Relaxed structures: P-43m Cu3NbS4(100) on I-42m Cu2HgGeS4(001)

2 cells of Cu3NbS4(100) on 2 of Cu2HgGeS4(001), with [011] along [110]; the film is strained by +0.8% and +0.8% in the plane and −0.1% along its normal. The learned potential PET-MAD placed the film on the substrate, for up to three pairs of terminations. DFT then relaxed up to 6 Å on each side of the interface, with the rest of the substrate held and the rest of the film rigid, and the same atoms of each slab alone.

The interface (44 Cu, 10 Ge, 10 Hg, 8 Nb and 72 S atoms), relaxed in r2SCAN+rVV10:
144
Lattice="5.4911 5.4911 0 -5.4911 5.4911 0 0 0 60.48" pbc="T T F"
Cu 0.001 2.759 7.11
Cu 0.001 8.25 7.11
S -3.825 4.066 7.241
S 1.667 4.066 7.241
S -1.653 6.927 7.241
S 3.838 6.927 7.241
Hg -0.002 5.491 8.576
Hg 5.489 5.491 8.576
Ge -2.745 2.746 8.705
Ge 2.746 2.746 8.705
S 1.494 1.497 10.098
S -1.488 3.991 10.099
S 1.494 6.988 10.098
S -1.488 9.482 10.099
Cu 0.002 2.743 11.284
Cu -2.743 5.487 11.273
Cu 2.748 5.487 11.273
Cu 0.002 8.234 11.284
S -1.236 1.236 12.474
S -4.255 4.255 12.474
S 1.236 4.255 12.474
S -1.236 6.727 12.474
Ge 0 0 13.889
Hg -2.746 2.746 13.889
Hg 2.746 2.746 13.889
Ge 0 5.491 13.889
S 1.236 1.236 15.304
S -1.236 4.255 15.304
S 4.255 4.255 15.304
S 1.236 6.727 15.304
Cu 0 2.746 16.499
Cu -2.746 5.491 16.499
Cu 2.746 5.491 16.499
Cu 0 8.237 16.499
S -1.51 1.51 17.694
S -3.981 3.981 17.694
S 1.51 3.981 17.694
S -1.51 7.001 17.694
Hg 0 0 19.109
Ge -2.746 2.746 19.109
Ge 2.746 2.746 19.109
Hg 0 5.491 19.109
S 1.51 1.51 20.524
S -1.51 3.981 20.524
S 3.981 3.981 20.524
S 1.51 7.001 20.524
Cu 0 2.746 21.719
Cu -2.746 5.491 21.719
Cu 2.746 5.491 21.719
Cu 0 8.237 21.719
S -1.236 1.236 22.914
S -4.256 4.256 22.914
S 1.236 4.255 22.914
S -1.236 6.727 22.914
Ge 0 0 24.329
Hg -2.746 2.746 24.329
Hg 2.746 2.746 24.329
Ge 0 5.491 24.329
S 1.236 1.236 25.744
S -1.236 4.255 25.744
S 4.256 4.256 25.744
S 1.236 6.727 25.744
Cu 0 2.745 26.937
Cu -2.747 5.49 26.928
Cu 2.744 5.489 26.932
Cu 0 8.236 26.934
S -3.964 3.963 28.116
S 1.5 3.994 28.13
S -1.532 7.02 28.115
S 3.985 6.989 28.127
Ge -2.732 2.738 29.548
Ge 2.726 2.752 29.548
Hg -0.147 5.386 29.497
Hg -5.356 5.598 29.494
S 1.433 6.953 30.85
S -1.435 9.514 30.85
S -1.608 4.007 31
S -3.883 6.966 31
Cu -0.011 2.725 31.903
Cu 2.744 5.487 31.95
Cu -0.002 8.232 32.058
S 1.361 4.148 33.371
S 4.129 6.828 33.372
S -1.292 6.907 33.419
S 1.288 9.561 33.419
Nb -2.748 5.488 34.517
Cu -0.003 5.523 34.734
Nb 2.744 5.489 34.667
Cu -2.713 8.235 34.693
Cu 2.707 8.234 34.694
Cu -0.001 10.941 34.737
S -1.441 4.166 35.934
S -4.055 6.81 35.933
S 4.063 4.149 36.021
S 1.421 6.826 36.02
Cu -2.748 5.489 37.299
Cu 2.743 5.489 37.364
S -4.078 4.147 38.728
S 1.413 4.147 38.728
S -1.419 6.83 38.727
S 4.072 6.83 38.727
Cu -0.001 5.488 40.05
Cu -0.001 10.979 40.05
Cu 2.738 2.74 40.066
Nb -2.747 5.487 40.057
Nb 2.744 5.487 40.057
Cu 2.738 8.232 40.066
S -1.41 4.153 41.387
S 4.082 4.153 41.387
S -4.091 6.815 41.388
S 1.4 6.815 41.388
Cu -2.748 5.487 42.777
Cu 2.743 5.487 42.777
S -4.078 4.147 44.169
S 1.413 4.147 44.169
S -1.419 6.83 44.168
S 4.072 6.83 44.168
Cu 2.738 2.74 45.508
Nb -2.747 5.487 45.498
Cu -0.001 5.488 45.491
Nb 2.744 5.487 45.498
Cu 2.738 8.232 45.508
Cu -0.001 10.979 45.491
S -1.41 4.153 46.829
S 4.082 4.153 46.829
S -4.091 6.815 46.829
S 1.4 6.815 46.829
Cu -2.754 5.481 48.18
Cu 2.74 5.482 48.255
S -4.084 4.146 49.549
S -1.418 6.816 49.544
S 1.422 4.16 49.653
S 4.061 6.801 49.653
Nb -2.747 5.479 50.861
Cu 0.002 5.55 50.889
Cu -2.687 8.228 50.898
Cu 2.678 8.222 50.897
Cu -0.004 10.913 50.896
Nb 2.743 5.478 51.046
S -1.4 4.128 52.225
S -4.1 6.829 52.221
S 1.348 6.87 52.215
S -1.353 9.573 52.214
Cu -2.759 5.47 53.384

The strained slab of P-43m Cu3NbS4(100) alone (24 Cu, 8 Nb and 32 S atoms), relaxed in r2SCAN+rVV10:
64
Lattice="5.4911 5.4911 0 -5.4911 5.4911 0 0 0 34.56" pbc="T T F"
Cu 2.742 5.49 6.674
S 1.399 4.145 7.828
S 4.087 6.834 7.828
S -1.35 6.886 7.845
S 1.345 9.583 7.845
Nb -2.748 5.489 9.015
Nb 2.743 5.489 9.209
Cu -0.005 5.556 9.168
Cu -2.68 8.232 9.169
Cu 2.673 8.237 9.169
Cu 0 10.911 9.169
S -1.425 4.166 10.411
S -4.072 6.812 10.411
S 4.085 4.147 10.518
S 1.401 6.83 10.518
Cu -2.748 5.489 11.798
Cu 2.743 5.489 11.874
S -4.078 4.147 13.231
S 1.413 4.147 13.231
S -1.419 6.83 13.23
S 4.072 6.83 13.23
Cu 2.737 2.74 14.569
Nb -2.748 5.487 14.56
Cu -0.002 5.488 14.553
Nb 2.744 5.487 14.56
Cu 2.737 8.231 14.569
Cu -0.002 10.979 14.553
S -1.41 4.153 15.89
S 4.081 4.153 15.89
S -4.092 6.814 15.891
S 1.4 6.814 15.891
Cu -2.749 5.486 17.28
Cu 2.742 5.486 17.28
S -4.078 4.147 18.672
S 1.413 4.147 18.672
S -1.419 6.83 18.671
S 4.072 6.83 18.671
Cu 2.737 2.74 20.011
Nb -2.748 5.487 20.002
Cu -0.002 5.488 19.994
Nb 2.744 5.487 20.002
Cu 2.737 8.231 20.011
Cu -0.002 10.979 19.994
S -1.41 4.153 21.332
S 4.081 4.153 21.332
S -4.092 6.814 21.332
S 1.4 6.814 21.332
Cu -2.755 5.481 22.683
Cu 2.739 5.482 22.758
S -1.418 6.816 24.047
S -4.085 4.146 24.052
S 1.421 4.16 24.156
S 4.06 6.8 24.156
Nb -2.747 5.479 25.364
Cu 0.002 5.549 25.392
Cu -2.687 8.228 25.401
Cu 2.677 8.222 25.4
Cu -0.005 10.913 25.399
Nb 2.743 5.478 25.549
S -1.4 4.128 26.728
S -4.101 6.829 26.724
S 1.347 6.87 26.718
S -1.354 9.573 26.717
Cu -2.76 5.47 27.887
